Relaxed structures from a DFT study of gaseous GeEt3Cl; name: chlorotriethylgermane

They can include metastable forms and fragments. An ion may have rearranged or come apart. Learned potentials proposed many of the starting structures.

The neutral form of GeEt3Cl (6 C, 1 Cl, 1 Ge and 15 H atoms, singlet), relaxed in ωB97X-D3(BJ):
23
pbc="F F F"
Ge 0.015 -0.083 -0.169
C 1.677 2.147 -1.022
C 1.605 1.025 0.016
H 1.655 1.74 -2.045
H 0.826 2.842 -0.927
H 2.599 2.74 -0.917
H 1.608 1.434 1.042
H 2.482 0.364 -0.062
C -2.878 0.083 -0.424
C -1.633 0.952 -0.236
H -2.807 -0.515 -1.346
H -3.011 -0.619 0.415
H -3.794 0.693 -0.49
H -1.695 1.538 0.697
H -1.537 1.68 -1.058
C 1.229 -2.379 1.138
C -0.052 -1.542 1.117
H 1.156 -3.217 1.849
H 2.102 -1.773 1.43
H 1.44 -2.802 0.143
H -0.924 -2.167 0.866
H -0.255 -1.103 2.11
Cl 0.191 -1.038 -2.125

The cation of GeEt3Cl (6 C, 1 Cl, 1 Ge and 15 H atoms, charge +1, doublet), relaxed in ωB97X-D3(BJ):
23
pbc="F F F"
Ge -0.599 -0.289 0.53
C -2.404 0.018 -1.752
C -1.529 -0.99 -1.008
H -3.106 0.525 -1.074
H -1.801 0.785 -2.264
H -2.997 -0.495 -2.523
H -0.779 -1.466 -1.66
H -2.139 -1.805 -0.577
C 1.559 -0.368 2.506
C 0.796 -1.216 1.489
H 2.235 -1.004 3.096
H 0.877 0.135 3.207
H 2.18 0.398 2.017
H 0.249 -2.038 1.986
H 1.457 -1.683 0.741
C 1.505 0.924 -1.314
C 0.517 1.464 -0.348
H 2.042 1.802 -1.735
H 1.041 0.408 -2.168
H 2.271 0.29 -0.844
H -0.381 1.966 -0.735
H 0.876 1.845 0.618
Cl -1.871 0.796 1.813

The anion of GeEt3Cl (6 C, 1 Cl, 1 Ge and 15 H atoms, charge -1, doublet), relaxed in ωB97X-D3(BJ):
23
pbc="F F F"
Ge 0.24 -0.202 -0.38
C 3.16 0.152 -0.296
C 1.853 0.947 -0.264
H 3.219 -0.562 0.545
H 3.22 -0.431 -1.229
H 4.056 0.799 -0.24
H 1.81 1.634 -1.123
H 1.786 1.554 0.659
C -2.496 0.354 -1.37
C -1.297 1.02 -0.692
H -2.182 -0.087 -2.33
H -2.91 -0.462 -0.753
H -3.319 1.066 -1.57
H -1.589 1.469 0.277
H -0.914 1.834 -1.33
C -1.283 -1.538 1.846
C -0.003 -0.75 1.571
H -1.39 -1.841 2.905
H -1.321 -2.457 1.234
H -2.177 -0.946 1.585
H 0.008 0.188 2.161
H 0.884 -1.33 1.881
Cl 0.645 -0.409 -3.087
